Relaxed surfaces of ScYGa4 (Imm2)

Miller indices refer to the conventional cell with roughly a = 4.2 Å, b = 7.0 Å, c = 8.1 Å. A slab's termination, or an adsorbate's site, needn't be the most stable one. Unless it was free, the lattice is the bulk crystal's, which may come from another functional.

A (103) slab (20 Ga, 5 Sc and 5 Y atoms), relaxed in r2SCAN with the first 8 atoms held:
30
Lattice="6.8196 0 0 -3.4098 7.4098 0 0 0 25.1167" pbc="T T F"
Y 3.41 5.415 10.722
Sc 3.41 2.028 12.146
Ga -1.408 4.178 12.643
Ga 1.408 4.178 12.643
Ga -1.321 6.708 12.551
Ga 1.321 6.708 12.551
Y 0 1.498 12.97
Sc 3.41 5.521 14.394
Ga 1.999 4.314 8.031
Ga 4.82 4.314 8.031
Ga -2.079 6.891 8.037
Ga 2.079 6.891 8.037
Sc 0 2.051 8.121
Y 3.41 1.75 8.361
Sc 0 5.783 9.764
Ga -1.381 3.162 10.33
Ga 1.381 3.162 10.33
Ga 1.513 0.605 10.393
Ga 5.307 0.605 10.393
Ga 2.08 2.842 14.797
Ga 4.74 2.842 14.797
Ga 2.006 0.288 14.877
Ga 4.814 0.288 14.877
Y 0 5.024 15.357
Sc 0 1.629 16.587
Ga -2.127 6.492 17.076
Ga 2.127 6.492 17.076
Ga 2.08 3.915 17.201
Ga 4.74 3.915 17.201
Y 3.41 1.207 17.357

A (011) slab (12 Ga, 3 Sc and 3 Y atoms), relaxed in r2SCAN with the first 6 atoms held:
18
Lattice="4.1539 0 0 2.0769 5.264 0 0 0 28.9236" pbc="T T F"
Sc 4.154 2.659 12.845
Ga 2.077 4.899 13.017
Ga 2.077 0.794 13.887
Ga 2.077 3.188 15.029
Ga 4.154 4.233 16.033
Y 4.154 1.197 16.078
Ga 4.154 5.062 7.585
Ga 4.154 1.032 8.028
Sc 2.077 3.228 8
Ga 4.154 2.604 9.971
Y 2.077 0.43 10.691
Ga 2.077 3.428 10.998
Sc 2.077 3.546 18.077
Ga 2.077 0.523 18.215
Ga 4.154 1.714 19.047
Ga 4.154 3.997 20.233
Y 2.077 1.854 21.235
Ga 2.077 5.023 21.201

A (112) slab (20 Ga, 5 Sc and 5 Y atoms), relaxed in r2SCAN with the first 12 atoms held:
30
Lattice="5.6589 0 0 -2.5847 7.5552 0 0 0 27.3621" pbc="T T F"
Ga 3.271 2.132 11.405
Sc 0.601 6.709 11.35
Ga -0.654 3.946 11.741
Ga 3.098 6.899 12.964
Y 1.961 4.097 13.328
Ga 1.864 1.036 13.369
Sc 4.71 1.959 14.007
Ga -0.864 4.937 14.062
Ga 0.871 6.751 14.398
Ga 1.549 2.149 15.621
Ga 3.389 3.841 16.026
Y -2.173 6.902 15.985
Ga 0.12 1.126 7.681
Ga 1.822 2.983 8.022
Y 1.968 6.008 7.992
Ga -0.862 6.673 8.576
Sc -0.995 3.77 8.788
Ga 3.389 1.105 8.985
Ga 1.543 4.125 10.3
Y 0.47 1.319 10.692
Ga 3.432 5.815 10.669
Sc 0.533 4.713 16.609
Ga 3.213 0.186 16.726
Ga -0.65 1.992 17.029
Ga 3.251 4.94 18.448
Y 1.941 2.243 18.685
Ga -0.749 6.873 18.874
Sc 2.081 7.541 19.139
Ga -0.855 3.028 19.406
Ga 0.819 4.956 19.514

A (001) slab (16 Ga, 4 Sc and 4 Y atoms), relaxed in r2SCAN with the first 10 atoms held:
24
Lattice="4.1539 0 0 0 6.8196 0 0 0 30.3614" pbc="T T F"
Ga 0 2.089 12.498
Ga 0 4.731 12.498
Ga 2.077 2.002 13.944
Ga 2.077 4.818 13.944
Sc 0 0 14.691
Y 0 3.41 15.671
Ga 2.077 1.321 16.508
Ga 2.077 5.499 16.508
Ga 0 1.408 17.955
Ga 0 5.411 17.955
Y 0 3.41 7.79
Ga 2.077 1.31 8.436
Ga 2.077 5.51 8.436
Ga 0 1.388 9.965
Ga 0 5.432 9.965
Sc 2.077 3.41 10.701
Y 2.077 0 11.63
Sc 2.077 3.41 18.771
Y 2.077 0 19.721
Ga 0 2.111 20.476
Ga 0 4.708 20.476
Ga 2.077 2.103 22.054
Ga 2.077 4.717 22.054
Sc 0 0 22.443
